Relaxed crystal structures

Li2Pb5Cl12 (C2/m), relaxed in r2SCAN+rVV10:
{"group": "C2/m", "cell": {"a": 15.929, "b": 7.427, "c": 9.052, "beta": 106.87}, "sites": [["Li", "4g", 0, 0.2252, 0], ["Pb", "2c", 0, 0, 0.5], ["Pb", "4i", 0.315, 0, 0.6595], ["Pb", "4i", 0.3184, 0, 0.156], ["Cl", "4i", 0.0042, 0, 0.8099], ["Cl", "4i", 0.4976, 0, 0.7961], ["Cl", "8j", 0.1496, 0.2502, 0.5714], ["Cl", "8j", 0.1659, 0.2561, 0.0875]]}

Pb2BrClF2 (P4mm), relaxed in r2SCAN+rVV10:
{"group": "P4mm", "cell": {"a": 4.119, "c": 7.44}, "sites": [["Pb", "1a", 0, 0, 0], ["Pb", "1b", 0.5, 0.5, 0.3944], ["Br", "1a", 0, 0, 0.5624], ["Cl", "1b", 0.5, 0.5, 0.8647], ["F", "2c", 0.5, 0, 0.2014]]}

Pb2BrClF2 (P4/nmm), relaxed in r2SCAN+rVV10:
{"group": "P4/nmm", "origin": 2, "cell": {"a": 4.126, "c": 14.798}, "sites": [["Pb", "2c", 0.25, 0.25, 0.1413], ["Pb", "2c", 0.25, 0.25, 0.6608], ["Cl", "2c", 0.25, 0.25, 0.9281], ["Br", "2c", 0.25, 0.25, 0.4219], ["F", "4f", 0.75, 0.25, 0.24]]}
